Relaxed structures: In0.5625Al0.125Ga0.3125P/GaP0.875Sb0.125 on Al0.0625Ga0.9375As(001)

Each layer is strained to the substrate's lattice, and an alloy is one quasirandom cell.

Bulk In0.5625Al0.125Ga0.3125P, strained in its (001) plane (2 Al, 5 Ga, 9 In and 16 P atoms), relaxed in r2SCAN+rVV10:
32
Lattice="7.9931 0 0 0 7.9931 0 0 0 11.4525" pbc="T T T"
Ga 0.052 4.013 0.68
Ga 3.948 4.014 0.69
In 0.047 7.976 0.689
Ga 3.941 7.976 0.699
P 5.996 3.997 1.92
P 5.883 0.001 2.027
P 2.001 4.086 2.061
P 2.105 7.893 2.169
In 2.032 2.027 3.525
In 5.95 2.035 3.518
Ga 2.036 5.955 3.524
In 5.958 5.96 3.52
P 0.111 5.994 4.887
P 0.003 1.994 4.981
P 3.884 5.881 5.008
P 3.981 2.103 5.102
In 0.063 4.017 6.465
Al 3.944 4.011 6.468
In 0.067 7.97 6.469
In 3.939 7.97 6.472
P 5.892 4.014 7.779
P 6.002 7.987 7.9
P 2.114 4.002 7.991
P 2.003 0.004 8.111
Ga 2.032 2.038 9.376
In 5.96 2.042 9.359
Al 2.03 5.965 9.366
In 5.959 5.96 9.361
P 0.104 2.106 10.741
P 0.096 5.886 10.712
P 3.888 2 10.847
P 3.896 5.995 10.82

Bulk GaP0.875Sb0.125, strained in its (001) plane (GaP0.875Sb0.125), relaxed in r2SCAN+rVV10:
{"group": "C2", "cell": {"a": 11.304, "b": 11.304, "c": 10.796, "beta": 90.0}, "sites": [["Ga", "2a", 0, 0.0015, 0], ["Ga", "2a", 0, 0.4813, 0], ["Ga", "2b", 0, 0.0028, 0.5], ["Ga", "2b", 0, 0.5003, 0.5], ["Ga", "4c", 0.0012, 0.2479, 0.7465], ["Ga", "4c", 0.0085, 0.7581, 0.7403], ["Ga", "4c", 0.2415, 0.9939, 0.7368], ["Ga", "4c", 0.2422, 0.2575, 0.0103], ["Ga", "4c", 0.2488, 0.2489, 0.5027], ["Ga", "4c", 0.2494, 0.0005, 0.2509], ["P", "4c", 0.1224, 0.1254, 0.1286], ["P", "4c", 0.1226, 0.1249, 0.6214], ["P", "4c", 0.1244, 0.8775, 0.378], ["P", "4c", 0.125, 0.3725, 0.3787], ["P", "4c", 0.1256, 0.8784, 0.8712], ["P", "4c", 0.1257, 0.3713, 0.8715], ["P", "4c", 0.1277, 0.6254, 0.6216], ["Sb", "4c", 0.1266, 0.6249, 0.1274]]}

A superlattice of the two layers (2 Al, 33 Ga, 13 In, 45 P and 3 Sb atoms), relaxed in r2SCAN:
96
Lattice="7.9931 0 0 0 7.9931 0 0 0 33.3743" pbc="T T T"
Ga 0.01 4.043 0.631
Ga 3.983 4.029 0.612
Ga 3.941 7.977 0.681
In 0.048 7.955 0.757
P 5.985 4.017 1.909
P 2.006 4.109 1.975
P 5.864 7.99 2.044
P 2.128 7.893 2.173
In 5.945 2.047 3.506
In 2.035 2.061 3.477
Ga 2.047 5.944 3.499
In 5.949 5.96 3.532
P 0.121 5.989 4.869
P 0.013 2.002 4.952
P 3.875 5.875 5.007
P 3.969 2.113 5.082
In 0.078 7.974 6.448
In 0.071 4.015 6.453
Al 3.944 4.007 6.461
In 3.937 7.977 6.455
P 5.896 4.013 7.759
P 6.006 7.988 7.883
P 2.119 4.001 7.985
P 2.006 0.004 8.106
In 5.96 2.047 9.344
In 5.956 5.955 9.345
Ga 2.036 2.041 9.374
Al 2.035 5.962 9.362
P 0.102 2.12 10.728
P 0.094 5.869 10.697
P 3.895 2.006 10.848
P 3.901 5.986 10.822
Ga 0.057 4.013 12.147
In 0.028 7.976 12.089
Ga 3.95 7.976 12.144
Ga 3.946 4.012 12.167
P 6.003 3.993 13.399
P 5.9 0.003 13.468
P 1.997 4.084 13.557
P 2.077 7.892 13.561
In 2.012 1.973 14.972
In 5.979 2.018 14.988
Ga 2.013 6.011 14.969
In 5.982 5.973 14.977
P 0.115 6.016 16.399
P 3.882 5.998 16.421
P 0.019 1.969 16.501
P 3.976 1.981 16.531
Ga 0.151 4.015 17.708
Ga 3.842 4.018 17.733
Ga 0.026 7.966 17.82
Ga 3.973 7.96 17.819
Sb 5.996 4.025 19.134
P 5.992 7.956 19.144
P 1.994 4.001 19.181
P 2.002 7.979 19.173
Ga 5.982 1.868 20.545
Ga 2.008 1.984 20.492
Ga 1.996 6.001 20.521
Ga 5.997 6.116 20.622
P 0.008 1.973 21.803
P 3.987 1.972 21.864
P 0.018 6.016 21.886
P 3.979 6.016 21.89
Ga 7.991 3.955 23.136
Ga 0.015 0.038 23.164
Ga 3.979 0.002 23.217
Ga 4 3.991 23.184
P 1.968 0.024 24.484
P 6.023 0.021 24.497
P 1.972 3.966 24.487
P 6.023 3.97 24.494
Ga 1.875 6.014 25.734
Ga 1.985 1.967 25.844
Ga 6.131 5.992 25.772
Ga 6.006 1.995 25.874
P 0.021 1.982 27.196
P 3.97 1.953 27.184
P 0.028 6.017 27.196
Sb 3.983 6.013 27.203
Ga 0.114 3.991 28.478
Ga 0.008 0.018 28.588
Ga 3.844 3.836 28.559
Ga 3.995 0.13 28.705
P 1.974 0.035 29.978
P 6.02 0.053 29.997
P 1.972 3.966 29.952
Sb 5.987 3.966 29.959
Ga 1.968 2.006 31.334
Ga 2.007 5.995 31.264
Ga 5.973 6.122 31.367
Ga 6.012 1.895 31.482
P 0.017 5.948 32.596
P 3.948 1.976 32.716
P 0.04 2.056 32.72
P 3.968 6.034 32.659
